Relaxed structures from a DFT study of an adlayer of acac on Ru(10-15)

They can include metastable forms and reference structures, such as a clean host or a free molecule. Learned potentials proposed many of the starting structures, and made any amorphous part.

A slab (C15H21O6Ru80), relaxed in rev-vdW-DF2 with the first 40 atoms held:
122
Lattice="12.5651 0 0 -1.1695 10.7792 0 0 0 27.5" pbc="T T F"
Ru 6.883 0.747 6
Ru 6.591 3.442 6
Ru 6.299 6.136 6
Ru 6.006 8.831 6
Ru 0.308 0.034 6.134
Ru 0.016 2.728 6.134
Ru -0.276 5.423 6.134
Ru -0.569 8.118 6.134
Ru 4.544 1.856 6.803
Ru 4.252 4.551 6.803
Ru 3.96 7.246 6.803
Ru 3.667 9.941 6.803
Ru 10.535 1.143 6.937
Ru 10.242 3.838 6.937
Ru 9.95 6.533 6.937
Ru 9.657 9.227 6.937
Ru 2.498 0.271 7.607
Ru 2.205 2.966 7.607
Ru 1.913 5.661 7.607
Ru 1.621 8.355 7.607
Ru 8.196 2.252 7.741
Ru 7.903 4.947 7.741
Ru 7.611 7.642 7.741
Ru 7.318 10.337 7.741
Ru 0.159 1.381 8.41
Ru -0.134 4.075 8.41
Ru -0.426 6.77 8.41
Ru -0.718 9.465 8.41
Ru 6.149 0.667 8.544
Ru 5.857 3.362 8.544
Ru 5.564 6.057 8.544
Ru 5.272 8.752 8.544
Ru 10.385 2.49 9.214
Ru 10.092 5.185 9.214
Ru 9.8 7.88 9.214
Ru 9.508 10.574 9.214
Ru 3.81 1.777 9.348
Ru 3.518 4.471 9.348
Ru 3.225 7.166 9.348
Ru 2.933 9.861 9.348
Ru 8.342 0.905 10.013
Ru 8.054 3.602 10.021
Ru 7.757 6.299 10.009
Ru 7.471 8.99 10.02
Ru 1.771 0.186 10.109
Ru 1.476 2.887 10.115
Ru 1.188 5.58 10.121
Ru 0.889 8.276 10.124
Ru 6.01 2.016 10.774
Ru 5.717 4.714 10.792
Ru 5.422 7.405 10.775
Ru 5.128 10.105 10.791
Ru 11.991 1.303 10.939
Ru 11.695 4.01 10.927
Ru 11.397 6.684 10.941
Ru 11.096 9.391 10.958
Ru 3.933 0.429 11.65
Ru 3.633 3.12 11.626
Ru 3.045 8.501 11.62
Ru 9.636 2.408 11.703
Ru 9.348 5.112 11.7
Ru 3.342 5.818 11.657
Ru 9.05 7.793 11.717
Ru 8.762 10.506 11.701
Ru 1.609 1.511 12.315
Ru 1.297 4.212 12.332
Ru 0.972 6.918 12.343
Ru 0.689 9.617 12.337
Ru 7.561 0.852 12.45
Ru 7.277 3.526 12.516
Ru 6.985 6.252 12.45
Ru 6.685 8.914 12.512
Ru 11.91 2.651 13.118
Ru 11.586 5.311 13.134
Ru 11.298 8.023 13.096
Ru 11.042 10.773 13.146
Ru 5.235 1.952 13.248
Ru 4.637 7.35 13.244
Ru 4.967 4.683 13.282
Ru 4.388 10.073 13.277
O 7.286 9.185 14.548
O 7.813 3.795 14.572
H 9.756 2.15 14.682
H 8.673 6.239 14.826
C 10.749 2.579 14.895
O 11.581 0.301 15.008
C 7.104 4.764 15.058
O 11.043 4.952 15.136
C 11.801 1.624 15.176
O 5.383 2.254 15.207
H 2.806 2.933 15.203
C 4.873 3.504 15.237
O 4.764 7.681 15.2
C 4.299 8.953 15.192
C 5.705 4.682 15.35
H 2.212 8.414 15.291
C 6.64 9.928 15.342
C 5.205 10.097 15.31
C 7.824 6.017 15.491
H 7.146 6.878 15.546
C 10.672 3.858 15.633
H 2.528 10.146 15.62
H 3.068 4.624 15.716
H 1.262 1.385 15.849
C 3.464 3.599 15.776
C 2.906 9.123 15.764
H 5.994 0.164 15.89
H 5.274 5.552 15.852
C 0.362 1.954 16.119
H 0.598 3.027 16.118
H 8.492 10.578 16.213
H 8.275 0.945 16.389
C 7.414 10.665 16.396
H 8.233 5.846 16.503
H 3.459 3.273 16.832
H 2.94 8.911 16.849
H 9.09 3.484 17.008
C 10.133 3.842 17.03
H 0.073 1.653 17.145
H 7.155 10.266 17.391
H 10.178 4.839 17.484
H 10.7 3.124 17.644

A slab (C15H21O6Ru80), relaxed in rev-vdW-DF2 with the first 40 atoms held:
122
Lattice="12.5651 0 0 -1.1695 10.7792 0 0 0 27.5" pbc="T T F"
Ru 6.883 0.747 6
Ru 6.591 3.442 6
Ru 6.299 6.136 6
Ru 6.006 8.831 6
Ru 0.308 0.034 6.134
Ru 0.016 2.728 6.134
Ru -0.276 5.423 6.134
Ru -0.569 8.118 6.134
Ru 4.544 1.856 6.803
Ru 4.252 4.551 6.803
Ru 3.96 7.246 6.803
Ru 3.667 9.941 6.803
Ru 10.535 1.143 6.937
Ru 10.242 3.838 6.937
Ru 9.95 6.533 6.937
Ru 9.657 9.227 6.937
Ru 2.498 0.271 7.607
Ru 2.205 2.966 7.607
Ru 1.913 5.661 7.607
Ru 1.621 8.355 7.607
Ru 8.196 2.252 7.741
Ru 7.903 4.947 7.741
Ru 7.611 7.642 7.741
Ru 7.318 10.337 7.741
Ru 0.159 1.381 8.41
Ru -0.134 4.075 8.41
Ru -0.426 6.77 8.41
Ru -0.718 9.465 8.41
Ru 6.149 0.667 8.544
Ru 5.857 3.362 8.544
Ru 5.564 6.057 8.544
Ru 5.272 8.752 8.544
Ru 10.385 2.49 9.214
Ru 10.092 5.185 9.214
Ru 9.8 7.88 9.214
Ru 9.508 10.574 9.214
Ru 3.81 1.777 9.348
Ru 3.518 4.471 9.348
Ru 3.225 7.166 9.348
Ru 2.933 9.861 9.348
Ru 8.342 0.912 10.033
Ru 8.072 3.601 10.044
Ru 7.774 6.301 10.034
Ru 1.771 0.195 10.119
Ru 1.482 2.892 10.118
Ru 1.182 5.585 10.124
Ru 0.895 8.279 10.117
Ru 7.468 8.984 10.051
Ru 5.979 2.01 10.784
Ru 5.703 4.72 10.78
Ru 5.391 7.4 10.793
Ru 5.111 10.112 10.773
Ru 11.983 1.306 10.929
Ru 11.679 3.997 10.931
Ru 11.383 6.684 10.931
Ru 11.112 9.382 10.927
Ru 3.91 0.454 11.643
Ru 3.63 3.122 11.621
Ru 3.328 5.826 11.641
Ru 3.036 8.483 11.617
Ru 9.346 5.111 11.725
Ru 8.745 10.494 11.724
Ru 9.594 2.391 11.791
Ru 9.002 7.8 11.798
Ru 1.587 1.547 12.333
Ru 1.28 4.226 12.331
Ru 0.966 6.933 12.337
Ru 0.735 9.622 12.329
Ru 7.484 0.814 12.462
Ru 7.209 3.497 12.497
Ru 6.947 6.191 12.458
Ru 6.583 8.872 12.516
Ru 11.933 2.669 13.099
Ru 11.609 5.348 13.072
Ru 11.36 8.049 13.102
Ru 11.132 10.746 13.126
Ru 5.313 1.973 13.302
Ru 4.95 4.656 13.264
Ru 4.715 7.34 13.301
Ru 4.318 10.035 13.25
H 8.218 10.404 13.591
O 10.117 2.142 14.012
O 9.453 8.098 13.984
C 9.275 10.516 14.086
C 10.759 1.079 14.576
O 6.769 3.085 14.599
C 9.836 9.26 14.582
O 6.035 8.493 14.666
H 8.009 5.395 14.919
O 3.405 7.297 14.934
O 4.114 2.022 15.004
C 6.183 4.244 15.047
C 5.36 9.616 15.097
H 8.29 0.085 15.292
H 1.741 3.025 15.332
H 0.974 8.272 15.301
C 3.866 3.212 15.446
C 3.093 8.442 15.427
C 3.946 9.58 15.418
C 4.809 4.278 15.477
C 7.16 5.247 15.608
H 6.681 6.218 15.797
C 6.21 10.61 15.848
H 3.561 10.472 15.92
H 6.826 0.76 16.038
C 11.215 1.386 15.989
C 2.498 3.418 16.032
H 4.486 5.193 15.978
C 10.258 9.021 16.018
H 11.339 2.475 16.08
H 10.655 8 16.099
C 1.736 8.527 16.062
H 12.173 0.916 16.238
H 2.292 4.477 16.236
H 11.028 9.718 16.364
H 1.526 9.526 16.466
H 7.571 4.857 16.558
H 10.457 1.06 16.723
H 9.38 9.104 16.685
H 6.514 10.168 16.815
H 1.66 7.774 16.863
H 2.418 2.84 16.968

A slab (C15H21O6Ru80), relaxed in rev-vdW-DF2 with the first 40 atoms held:
122
Lattice="12.5651 0 0 -1.1695 10.7792 0 0 0 27.5" pbc="T T F"
Ru 6.883 0.747 6
Ru 6.591 3.442 6
Ru 6.299 6.136 6
Ru 6.006 8.831 6
Ru 0.308 0.034 6.134
Ru 0.016 2.728 6.134
Ru -0.276 5.423 6.134
Ru -0.569 8.118 6.134
Ru 4.544 1.856 6.803
Ru 4.252 4.551 6.803
Ru 3.96 7.246 6.803
Ru 3.667 9.941 6.803
Ru 10.535 1.143 6.937
Ru 10.242 3.838 6.937
Ru 9.95 6.533 6.937
Ru 9.657 9.227 6.937
Ru 2.498 0.271 7.607
Ru 2.205 2.966 7.607
Ru 1.913 5.661 7.607
Ru 1.621 8.355 7.607
Ru 8.196 2.252 7.741
Ru 7.903 4.947 7.741
Ru 7.611 7.642 7.741
Ru 7.318 10.337 7.741
Ru 0.159 1.381 8.41
Ru -0.134 4.075 8.41
Ru -0.426 6.77 8.41
Ru -0.718 9.465 8.41
Ru 6.149 0.667 8.544
Ru 5.857 3.362 8.544
Ru 5.564 6.057 8.544
Ru 5.272 8.752 8.544
Ru 10.385 2.49 9.214
Ru 10.092 5.185 9.214
Ru 9.8 7.88 9.214
Ru 9.508 10.574 9.214
Ru 3.81 1.777 9.348
Ru 3.518 4.471 9.348
Ru 3.225 7.166 9.348
Ru 2.933 9.861 9.348
Ru 8.349 0.907 10.016
Ru 8.051 3.599 10.011
Ru 7.763 6.3 10.012
Ru 7.46 8.988 10.016
Ru 1.772 0.193 10.113
Ru 1.476 2.889 10.111
Ru 1.186 5.588 10.11
Ru 0.887 8.278 10.13
Ru 6.004 2.019 10.785
Ru 5.72 4.713 10.797
Ru 5.419 7.409 10.786
Ru 5.132 10.101 10.796
Ru 11.706 4.003 10.94
Ru 11.993 1.304 10.95
Ru 11.395 6.682 10.956
Ru 11.101 9.401 10.953
Ru 3.926 0.421 11.648
Ru 3.622 3.116 11.614
Ru 3.342 5.82 11.648
Ru 3.027 8.504 11.617
Ru 9.653 2.415 11.682
Ru 9.356 5.1 11.68
Ru 9.061 7.807 11.703
Ru 8.766 10.495 11.686
Ru 1.601 1.533 12.321
Ru 1.314 4.238 12.32
Ru 0.972 6.913 12.345
Ru 0.683 9.63 12.345
Ru 7.568 0.847 12.487
Ru 7.265 3.518 12.484
Ru 6.998 6.243 12.49
Ru 6.655 8.907 12.498
Ru 11.59 5.327 13.148
Ru 11.288 8.047 13.091
Ru 5.192 1.955 13.237
Ru 11.983 2.675 13.151
Ru 4.596 7.339 13.247
Ru 10.981 10.771 13.152
Ru 4.934 4.659 13.275
Ru 4.322 10.036 13.283
H 8.237 6.497 13.977
H 8.712 0.983 14.08
O 7.798 3.728 14.49
O 7.055 9.096 14.529
C 7.094 4.768 14.845
O 11.249 0.224 14.947
H 10.03 2.541 14.895
C 6.318 10.11 14.904
C 8.177 0.65 15.043
O 10.768 4.978 14.955
C 7.79 6.088 14.964
C 11.106 2.615 15.092
C 11.866 1.379 15.228
O 5.405 2.247 15.2
H 2.833 3.022 15.243
O 4.704 7.574 15.224
C 4.913 3.5 15.267
C 11.597 3.973 15.256
C 5.737 4.682 15.303
H 2.107 8.149 15.3
C 4.162 8.803 15.288
H 7.547 1.458 15.427
H 7.186 6.875 15.426
C 4.966 9.998 15.364
H 8.755 5.933 15.478
H 9.086 0.497 15.65
H 1.396 1.808 15.732
H 2.322 9.867 15.742
H 0.573 5.344 15.843
H 5.334 5.566 15.802
C 2.754 8.86 15.833
H 5.708 0.098 15.853
C 3.53 3.613 15.853
H 3.183 4.655 15.876
H 0.84 0.156 16.041
C 0.547 1.213 16.078
H 0.965 3.649 16.237
C 0.161 4.38 16.168
H 3.533 3.207 16.881
H 2.775 8.577 16.901
H 0.33 1.485 17.125
H -0.266 4.515 17.179

A slab (C20H28O8Ru80), relaxed in rev-vdW-DF2 with the first 40 atoms held:
136
Lattice="12.5651 0 0 -1.1695 10.7792 0 0 0 27.5" pbc="T T F"
Ru 6.883 0.747 6
Ru 6.591 3.442 6
Ru 6.299 6.136 6
Ru 6.006 8.831 6
Ru 0.308 0.034 6.134
Ru 0.016 2.728 6.134
Ru -0.276 5.423 6.134
Ru -0.569 8.118 6.134
Ru 4.544 1.856 6.803
Ru 4.252 4.551 6.803
Ru 3.96 7.246 6.803
Ru 3.667 9.941 6.803
Ru 10.535 1.143 6.937
Ru 10.242 3.838 6.937
Ru 9.95 6.533 6.937
Ru 9.657 9.227 6.937
Ru 2.498 0.271 7.607
Ru 2.205 2.966 7.607
Ru 1.913 5.661 7.607
Ru 1.621 8.355 7.607
Ru 8.196 2.252 7.741
Ru 7.903 4.947 7.741
Ru 7.611 7.642 7.741
Ru 7.318 10.337 7.741
Ru 0.159 1.381 8.41
Ru -0.134 4.075 8.41
Ru -0.426 6.77 8.41
Ru -0.718 9.465 8.41
Ru 6.149 0.667 8.544
Ru 5.857 3.362 8.544
Ru 5.564 6.057 8.544
Ru 5.272 8.752 8.544
Ru 10.385 2.49 9.214
Ru 10.092 5.185 9.214
Ru 9.8 7.88 9.214
Ru 9.508 10.574 9.214
Ru 3.81 1.777 9.348
Ru 3.518 4.471 9.348
Ru 3.225 7.166 9.348
Ru 2.933 9.861 9.348
Ru 8.332 0.903 10.018
Ru 8.04 3.597 10.026
Ru 7.748 6.293 10.018
Ru 7.456 8.987 10.026
Ru 1.777 0.199 10.128
Ru 1.475 2.894 10.117
Ru 1.192 5.589 10.128
Ru 0.89 8.284 10.117
Ru 5.999 2.022 10.831
Ru 5.717 4.716 10.791
Ru 5.414 7.412 10.832
Ru 5.132 10.105 10.791
Ru 11.994 1.281 10.947
Ru 11.671 3.987 10.924
Ru 11.409 6.67 10.946
Ru 11.087 9.377 10.924
Ru 3.922 0.419 11.631
Ru 3.625 3.121 11.605
Ru 3.338 5.809 11.631
Ru 3.04 8.51 11.605
Ru 9.65 2.399 11.676
Ru 9.366 5.103 11.67
Ru 9.065 7.789 11.676
Ru 8.781 10.492 11.67
Ru 1.584 1.564 12.332
Ru 1.247 4.25 12.333
Ru 1 6.953 12.331
Ru 0.662 9.639 12.332
Ru 7.527 0.838 12.477
Ru 7.322 3.545 12.54
Ru 6.943 6.228 12.477
Ru 6.738 8.935 12.541
Ru 11.936 2.635 13.128
Ru 11.351 8.024 13.128
Ru 11.534 5.374 13.175
Ru 10.95 10.764 13.175
Ru 5.229 1.92 13.31
Ru 4.942 4.591 13.285
Ru 4.645 7.31 13.311
Ru 4.356 9.982 13.284
H 9.602 0.634 13.983
H 9.02 6.026 13.986
O 3.506 2.395 14.521
O 8.234 3.635 14.493
O 2.921 7.782 14.521
O 7.653 9.023 14.495
C 10.361 0.052 14.556
H 1.594 4.208 14.632
C 9.777 5.439 14.558
H 1.002 9.585 14.63
O 11.274 2.233 14.936
C 3.672 3.668 14.87
O 10.699 7.617 14.939
C 3.083 9.056 14.87
C 11.441 0.887 15.058
C 9.172 4.242 15.094
C 10.86 6.27 15.06
C 8.591 9.631 15.093
O 6 2 15.298
C 2.439 4.392 15.333
O 5.416 7.396 15.301
C 1.846 9.777 15.329
H 3.172 0.083 15.405
C 4.969 4.131 15.419
H 2.599 5.476 15.414
C 4.378 9.523 15.417
C 5.801 3.079 15.927
C 5.217 8.477 15.925
H 0.757 1.151 16.023
H 4.926 5.049 16.014
H 0.179 6.524 16.023
H 4.333 10.442 16.011
C 12.436 0.507 16.129
H -0.398 4.834 16.056
C 11.855 5.884 16.13
H -0.981 10.237 16.055
H 2.118 3.985 16.312
H 1.526 9.374 16.31
C 9.496 3.755 16.481
C 8.925 9.143 16.478
H 9.082 2.75 16.62
H 8.504 8.142 16.623
H 10.005 9.102 16.642
H 10.574 3.724 16.657
H 12.003 0.674 17.134
H 11.424 6.053 17.135
H 9.05 4.447 17.215
H 8.494 9.84 17.217
C 6.297 3.168 17.343
C 5.727 8.583 17.334
H 7.052 2.4 17.545
H 6.471 7.806 17.545
H 6.15 9.58 17.52
H 6.7 4.168 17.554
H 5.439 3.013 18.019
H 4.873 8.459 18.022

A slab (C20H28O8Ru80), relaxed in rev-vdW-DF2 with the first 40 atoms held:
136
Lattice="12.5651 0 0 -1.1695 10.7792 0 0 0 27.5" pbc="T T F"
Ru 6.883 0.747 6
Ru 6.591 3.442 6
Ru 6.299 6.136 6
Ru 6.006 8.831 6
Ru 0.308 0.034 6.134
Ru 0.016 2.728 6.134
Ru -0.276 5.423 6.134
Ru -0.569 8.118 6.134
Ru 4.544 1.856 6.803
Ru 4.252 4.551 6.803
Ru 3.96 7.246 6.803
Ru 3.667 9.941 6.803
Ru 10.535 1.143 6.937
Ru 10.242 3.838 6.937
Ru 9.95 6.533 6.937
Ru 9.657 9.227 6.937
Ru 2.498 0.271 7.607
Ru 2.205 2.966 7.607
Ru 1.913 5.661 7.607
Ru 1.621 8.355 7.607
Ru 8.196 2.252 7.741
Ru 7.903 4.947 7.741
Ru 7.611 7.642 7.741
Ru 7.318 10.337 7.741
Ru 0.159 1.381 8.41
Ru -0.134 4.075 8.41
Ru -0.426 6.77 8.41
Ru -0.718 9.465 8.41
Ru 6.149 0.667 8.544
Ru 5.857 3.362 8.544
Ru 5.564 6.057 8.544
Ru 5.272 8.752 8.544
Ru 10.385 2.49 9.214
Ru 10.092 5.185 9.214
Ru 9.8 7.88 9.214
Ru 9.508 10.574 9.214
Ru 3.81 1.777 9.348
Ru 3.518 4.471 9.348
Ru 3.225 7.166 9.348
Ru 2.933 9.861 9.348
Ru 8.344 0.904 10.007
Ru 8.05 3.596 9.994
Ru 7.759 6.293 10.007
Ru 7.465 8.986 9.993
Ru 1.778 0.191 10.142
Ru 1.471 2.892 10.129
Ru 1.194 5.58 10.142
Ru 0.886 8.281 10.129
Ru 6.005 2.02 10.778
Ru 5.703 4.708 10.791
Ru 5.42 7.41 10.778
Ru 5.119 10.098 10.791
Ru 11.98 1.302 10.911
Ru 11.679 3.988 10.918
Ru 11.395 6.692 10.911
Ru 11.095 9.377 10.918
Ru 3.922 0.414 11.635
Ru 3.619 3.136 11.634
Ru 3.337 5.804 11.635
Ru 3.034 8.526 11.635
Ru 9.626 2.399 11.707
Ru 9.351 5.09 11.708
Ru 9.041 7.789 11.707
Ru 8.767 10.48 11.708
Ru 1.588 1.528 12.312
Ru 1.003 6.918 12.312
Ru 1.269 4.255 12.394
Ru 0.684 9.644 12.394
Ru 7.559 0.804 12.47
Ru 7.311 3.506 12.481
Ru 6.975 6.193 12.47
Ru 6.727 8.896 12.48
Ru 11.892 2.592 13.123
Ru 11.444 5.354 13.098
Ru 11.307 7.982 13.123
Ru 10.859 10.744 13.099
Ru 5.169 1.954 13.218
Ru 4.586 7.345 13.217
Ru 5.031 4.645 13.303
Ru 4.447 10.033 13.304
H 7.796 0.809 14.454
O 7.959 3.538 14.518
O 1.602 4.446 14.533
H 7.214 6.191 14.456
O 7.381 8.932 14.514
O 1.018 9.837 14.533
H 1.382 1.758 14.671
H 0.799 7.151 14.67
C 6.488 5.36 14.773
C 5.906 10.752 14.77
C 0.5 2.399 14.914
C -0.083 7.79 14.914
O 11.853 0.336 15.061
O 11.275 5.723 15.061
C 5.793 0.46 15.236
C 11.838 1.688 15.181
O 5.531 1.778 15.185
C 5.207 5.856 15.235
C 11.256 7.075 15.181
O 4.957 7.176 15.184
C 0.936 3.73 15.333
C 7.24 4.223 15.297
C 0.35 9.122 15.332
C 6.667 9.62 15.294
H 9.752 1.786 15.603
H 9.17 7.165 15.606
H 10.593 3.328 15.876
H 10.005 8.71 15.875
C 10.684 2.237 15.973
H 4.402 3.988 16.036
H 3.281 5.383 16.001
C 10.101 7.62 15.974
H 3.845 9.365 16.048
H 2.704 10.744 16.007
C 4.319 5.077 16.173
C 3.747 10.453 16.179
C 0.744 4.216 16.738
C 0.152 9.61 16.735
C 7.25 3.881 16.756
H 0.998 5.28 16.816
C 6.692 9.286 16.756
H 0.419 10.671 16.816
H 10.798 1.969 17.043
H 6.412 3.194 16.961
H 8.183 3.352 16.995
H 10.217 7.355 17.044
H 5.883 8.567 16.963
H 7.645 8.796 16.994
H -0.292 4.063 17.064
H -0.89 9.472 17.051
H 4.587 5.321 17.219
H 4.012 10.706 17.224
H 1.393 3.627 17.41
H 7.141 4.773 17.387
H 0.786 9.012 17.415
H 6.549 10.175 17.384

A slab (C20H28O8Ru80), relaxed in rev-vdW-DF2 with the first 40 atoms held:
136
Lattice="12.5651 0 0 -1.1695 10.7792 0 0 0 27.5" pbc="T T F"
Ru 6.883 0.747 6
Ru 6.591 3.442 6
Ru 6.299 6.136 6
Ru 6.006 8.831 6
Ru 0.308 0.034 6.134
Ru 0.016 2.728 6.134
Ru -0.276 5.423 6.134
Ru -0.569 8.118 6.134
Ru 4.544 1.856 6.803
Ru 4.252 4.551 6.803
Ru 3.96 7.246 6.803
Ru 3.667 9.941 6.803
Ru 10.535 1.143 6.937
Ru 10.242 3.838 6.937
Ru 9.95 6.533 6.937
Ru 9.657 9.227 6.937
Ru 2.498 0.271 7.607
Ru 2.205 2.966 7.607
Ru 1.913 5.661 7.607
Ru 1.621 8.355 7.607
Ru 8.196 2.252 7.741
Ru 7.903 4.947 7.741
Ru 7.611 7.642 7.741
Ru 7.318 10.337 7.741
Ru 0.159 1.381 8.41
Ru -0.134 4.075 8.41
Ru -0.426 6.77 8.41
Ru -0.718 9.465 8.41
Ru 6.149 0.667 8.544
Ru 5.857 3.362 8.544
Ru 5.564 6.057 8.544
Ru 5.272 8.752 8.544
Ru 10.385 2.49 9.214
Ru 10.092 5.185 9.214
Ru 9.8 7.88 9.214
Ru 9.508 10.574 9.214
Ru 3.81 1.777 9.348
Ru 3.518 4.471 9.348
Ru 3.225 7.166 9.348
Ru 2.933 9.861 9.348
Ru 8.335 0.907 10.021
Ru 8.047 3.602 10.019
Ru 7.75 6.297 10.021
Ru 7.462 8.992 10.019
Ru 1.775 0.19 10.124
Ru 1.478 2.894 10.117
Ru 1.191 5.579 10.124
Ru 0.894 8.283 10.117
Ru 5.977 2.022 10.823
Ru 5.71 4.712 10.783
Ru 5.392 7.411 10.822
Ru 5.126 10.101 10.783
Ru 11.997 1.276 10.95
Ru 11.675 3.976 10.931
Ru 11.412 6.666 10.95
Ru 11.09 9.365 10.931
Ru 3.928 0.429 11.621
Ru 3.624 3.13 11.614
Ru 3.343 5.819 11.621
Ru 3.04 8.519 11.614
Ru 9.66 2.403 11.67
Ru 9.357 5.11 11.686
Ru 9.075 7.793 11.67
Ru 8.772 10.5 11.686
Ru 1.598 1.547 12.33
Ru 1.253 4.235 12.338
Ru 1.014 6.937 12.33
Ru 0.668 9.625 12.338
Ru 7.478 0.833 12.481
Ru 7.313 3.522 12.498
Ru 6.894 6.222 12.481
Ru 6.728 8.911 12.498
Ru 11.95 2.603 13.139
Ru 11.365 7.993 13.14
Ru 11.595 5.349 13.171
Ru 11.01 10.739 13.171
Ru 4.987 4.639 13.279
Ru 4.402 10.029 13.279
Ru 5.243 1.986 13.355
Ru 4.658 7.376 13.355
H 9.57 0.477 13.9
H 8.987 5.868 13.901
O 8.297 3.434 14.363
O 7.711 8.823 14.362
C 9.751 5.295 14.488
C 9.164 10.684 14.487
O 3.367 1.993 14.617
O 2.78 7.383 14.615
O 11.257 2.085 14.927
O 10.675 7.474 14.928
C 11.378 0.736 15.047
C 9.156 4.086 15.023
C 10.796 6.125 15.048
C 8.57 9.475 15.022
O 5.858 2.687 15.218
C 3.093 3.103 15.173
C 3.986 4.22 15.19
O 5.272 8.075 15.218
C 2.507 8.494 15.17
C 3.402 9.609 15.19
H 0.976 2.797 15.416
C 5.412 3.934 15.355
H 0.392 8.174 15.419
C 4.827 9.323 15.356
H 3.61 5.142 15.639
H 3.026 10.532 15.638
H 7.172 5.102 15.86
H 6.586 10.492 15.861
C 1.828 3.213 15.971
C 1.24 8.609 15.964
H 0.692 0.763 16.081
H 0.112 6.15 16.078
C 12.274 0.286 16.175
H 1.622 4.256 16.238
H 11.834 4.587 16.168
C 11.694 5.673 16.173
H 1.024 9.656 16.207
H 11.245 9.979 16.171
C 6.18 4.868 16.262
C 5.596 10.256 16.263
H 6.224 0.424 16.392
C 9.35 3.633 16.447
H 5.64 5.815 16.391
C 8.764 9.021 16.447
H 10.356 3.226 16.6
H 9.769 8.611 16.598
H 8.612 2.849 16.659
H 8.023 8.24 16.659
H 1.952 2.629 16.9
H 1.368 8.049 16.907
H 11.838 0.583 17.148
H 9.206 4.478 17.139
H 11.261 5.971 17.147
H 8.624 9.866 17.138
H 6.315 4.382 17.246
H 5.731 9.77 17.247

A slab (C20H28O8Ru80), relaxed in rev-vdW-DF2 with the first 40 atoms held:
136
Lattice="12.5651 0 0 -1.1695 10.7792 0 0 0 27.5" pbc="T T F"
Ru 6.883 0.747 6
Ru 6.591 3.442 6
Ru 6.299 6.136 6
Ru 6.006 8.831 6
Ru 0.308 0.034 6.134
Ru 0.016 2.728 6.134
Ru -0.276 5.423 6.134
Ru -0.569 8.118 6.134
Ru 4.544 1.856 6.803
Ru 4.252 4.551 6.803
Ru 3.96 7.246 6.803
Ru 3.667 9.941 6.803
Ru 10.535 1.143 6.937
Ru 10.242 3.838 6.937
Ru 9.95 6.533 6.937
Ru 9.657 9.227 6.937
Ru 2.498 0.271 7.607
Ru 2.205 2.966 7.607
Ru 1.913 5.661 7.607
Ru 1.621 8.355 7.607
Ru 8.196 2.252 7.741
Ru 7.903 4.947 7.741
Ru 7.611 7.642 7.741
Ru 7.318 10.337 7.741
Ru 0.159 1.381 8.41
Ru -0.134 4.075 8.41
Ru -0.426 6.77 8.41
Ru -0.718 9.465 8.41
Ru 6.149 0.667 8.544
Ru 5.857 3.362 8.544
Ru 5.564 6.057 8.544
Ru 5.272 8.752 8.544
Ru 10.385 2.49 9.214
Ru 10.092 5.185 9.214
Ru 9.8 7.88 9.214
Ru 9.508 10.574 9.214
Ru 3.81 1.777 9.348
Ru 3.518 4.471 9.348
Ru 3.225 7.166 9.348
Ru 2.933 9.861 9.348
Ru 8.331 0.909 10.012
Ru 8.04 3.596 10.025
Ru 7.748 6.294 10.015
Ru 7.453 8.977 10.018
Ru 1.776 0.193 10.135
Ru 1.48 2.891 10.124
Ru 1.195 5.589 10.129
Ru 0.886 8.281 10.12
Ru 5.718 4.713 10.792
Ru 5.416 7.401 10.828
Ru 5.12 10.11 10.783
Ru 11.99 1.288 10.947
Ru 6.012 2.023 10.854
Ru 11.674 4.001 10.907
Ru 11.404 6.677 10.943
Ru 11.086 9.392 10.939
Ru 3.92 0.429 11.629
Ru 3.631 3.117 11.608
Ru 3.341 5.807 11.636
Ru 3.029 8.5 11.6
Ru 8.774 10.486 11.639
Ru 9.662 2.41 11.675
Ru 9.366 5.105 11.662
Ru 9.054 7.789 11.697
Ru 1.602 1.549 12.332
Ru 1.255 4.245 12.322
Ru 1.007 6.951 12.327
Ru 0.664 9.626 12.337
Ru 7.568 0.778 12.511
Ru 7.33 3.562 12.542
Ru 6.963 6.235 12.477
Ru 6.665 8.935 12.498
Ru 11.939 2.664 13.126
Ru 11.339 8.014 13.142
Ru 12.023 0.018 13.191
Ru 11.492 5.364 13.166
Ru 5.243 1.917 13.319
Ru 4.943 4.591 13.286
Ru 4.659 7.312 13.313
Ru 4.284 9.968 13.278
H 9.098 6.095 14.126
H 9.933 1.484 14.249
O 7.27 10.307 14.219
O 3.54 2.356 14.525
O 8.282 3.673 14.481
O 2.952 7.699 14.544
H 1.597 4.134 14.571
C 9.846 5.462 14.645
H 0.949 9.422 14.565
C 10.463 0.621 14.682
C 3.057 8.996 14.84
C 8.426 10.287 14.83
C 3.68 3.639 14.86
O 10.944 7.561 15.023
O 12.106 2.27 15.092
C 9.256 4.218 15.09
C 11.002 6.2 15.133
C 11.791 0.947 15.194
O 6.052 2.032 15.294
C 2.426 4.344 15.285
O 5.508 7.5 15.289
C 1.786 9.68 15.258
H 1.897 10.772 15.301
C 4.957 4.133 15.422
H 2.567 5.431 15.363
C 4.308 9.541 15.421
H 8.024 8.3 15.494
C 8.631 9.167 15.79
C 5.844 3.117 15.91
C 5.222 8.561 15.921
H 9.673 8.853 15.868
H 4.891 5.05 16.017
H 4.202 10.457 16.011
H -0.354 4.677 16.119
H 0.333 6.326 16.085
C -0.594 5.744 16.193
H 1.468 9.296 16.247
H 11.355 9.934 16.202
C 12.501 0.245 16.322
H 10.744 3.263 16.301
H 2.083 3.933 16.254
H 0.967 0.62 16.366
C 9.687 3.558 16.37
H 9.084 2.658 16.535
H 8.299 9.515 16.783
H 9.58 4.251 17.219
H 11.557 5.945 17.2
H 12.008 0.482 17.284
C 6.432 3.278 17.284
C 5.735 8.699 17.329
H 6.963 4.239 17.357
H 7.114 2.453 17.518
H 6.555 8 17.524
H 6.051 9.733 17.529
H 5.617 3.301 18.025
H 4.904 8.475 18.019
